Relaxed surfaces of Er2Rh2Al (Immm)

Miller indices refer to the conventional cell with roughly a = 4.1 Å, b = 5.8 Å, c = 8.4 Å. A slab's termination, or an adsorbate's site, needn't be the most stable one. Unless it was free, the lattice is the bulk crystal's, which may come from another functional.

A (001) slab with H added as an adsorbate (Al4Er8HRh8), relaxed in r2SCAN with the first 10 atoms held:
21
Lattice="4.0643 5.7825 0 -4.0643 5.7825 0 0 0 22.715" pbc="T T F"
Er 0 0 6.603
Er 0 5.782 6.603
Al 0 2.891 7.864
Al 0 8.674 7.864
Rh -2.032 4.377 8.027
Rh 2.032 4.377 8.027
Rh -2.032 7.188 8.027
Rh 2.032 7.188 8.027
Er 0 0 9.783
Er 0 5.782 9.783
Er -1.976 8.674 10.471
Er 1.974 8.674 10.471
Rh 0 1.464 12.087
Rh 0 4.32 12.088
Rh -0.001 7.272 12.22
Rh -0.001 10.077 12.222
Al -2.033 5.783 12.355
Al 2.031 5.784 12.355
Er -1.766 2.892 13.699
Er 1.763 2.892 13.7
H -0.001 2.892 15.036

A (001) slab with H added as an adsorbate (Al4Er8HRh8), relaxed in r2SCAN with the first 10 atoms held:
21
Lattice="4.0643 5.7825 0 -4.0643 5.7825 0 0 0 22.715" pbc="T T F"
Er 0 0 6.603
Er 0 5.782 6.603
Al 0 2.891 7.864
Al 0 8.674 7.864
Rh -2.032 4.377 8.027
Rh 2.032 4.377 8.027
Rh -2.032 7.188 8.027
Rh 2.032 7.188 8.027
Er 0 0 9.783
Er 0 5.782 9.783
Er -2 2.889 10.449
Er 2 2.889 10.449
Rh 0 7.204 12.148
Rh 0 1.378 12.176
Rh 0 10.013 12.174
Al -2.025 5.708 12.333
Al 2.025 5.708 12.333
Rh 0 4.221 12.392
Er -2.022 8.603 13.647
Er 2.022 8.603 13.647
H 0 3.898 14.147

A (001) slab with H added as an adsorbate (Al4Er8HRh8), relaxed in r2SCAN with the first 10 atoms held:
21
Lattice="4.0643 5.7825 0 -4.0643 5.7825 0 0 0 22.715" pbc="T T F"
Er 0 0 6.603
Er 0 5.782 6.603
Al 0 2.891 7.864
Al 0 8.674 7.864
Rh -2.032 4.377 8.027
Rh 2.032 4.377 8.027
Rh -2.032 7.188 8.027
Rh 2.032 7.188 8.027
Er 0 0 9.783
Er 0 5.782 9.783
Er -2.032 2.891 10.441
Er 2.032 2.892 10.477
Rh -0.075 1.474 12.162
Rh -0.075 4.307 12.163
Rh 0.075 7.256 12.162
Rh 0.075 10.09 12.163
Al 2.032 5.718 12.339
Al -2.032 5.846 12.339
Er -2.032 2.89 13.644
Er -2.032 8.672 13.686
H 2.032 2.901 15.687

A (001) slab with CH3 added as an adsorbate (Al4CEr8H3Rh8), relaxed in r2SCAN with the first 10 atoms held:
24
Lattice="4.0643 5.7825 0 -4.0643 5.7825 0 0 0 22.715" pbc="T T F"
Er 0 0 6.603
Er 0 5.782 6.603
Al 0 2.891 7.864
Al 0 8.674 7.864
Rh -2.032 4.377 8.027
Rh 2.032 4.377 8.027
Rh -2.032 7.188 8.027
Rh 2.032 7.188 8.027
Er 0 0 9.783
Er 0 5.782 9.783
Er -1.975 8.674 10.476
Er 1.973 8.673 10.476
Rh -0.004 1.462 12.08
Rh -0.005 4.323 12.081
Rh -0.001 7.275 12.22
Rh -0.001 10.072 12.223
Al -2.036 5.784 12.364
Al 2.03 5.783 12.363
Er -1.763 2.891 13.715
Er 1.719 2.893 13.712
C -0.079 2.886 15.555
H -0.645 1.996 15.89
H -0.65 3.771 15.895
H 0.785 2.887 16.242

A (001) slab with CH3 added as an adsorbate (Al4CEr8H3Rh8), relaxed in r2SCAN with the first 10 atoms held:
24
Lattice="4.0643 5.7825 0 -4.0643 5.7825 0 0 0 22.715" pbc="T T F"
Er 0 0 6.603
Er 0 5.782 6.603
Al 0 2.891 7.864
Al 0 8.674 7.864
Rh -2.032 4.377 8.027
Rh 2.032 4.377 8.027
Rh -2.032 7.188 8.027
Rh 2.032 7.188 8.027
Er 0 0 9.783
Er 0 5.782 9.783
Er -2.029 8.675 10.438
Er -2.031 2.892 10.488
Rh 0.079 1.474 12.161
Rh 0.078 4.311 12.163
Rh -0.072 7.257 12.161
Rh -0.071 10.093 12.162
Al -2.029 5.721 12.342
Al 2.035 5.845 12.341
Er 2.034 2.893 13.633
Er -2.025 2.892 13.713
C -2.005 2.869 16.053
H 1.976 7.629 16.445
H -1.095 3.296 16.497
H 1.225 9.22 16.488
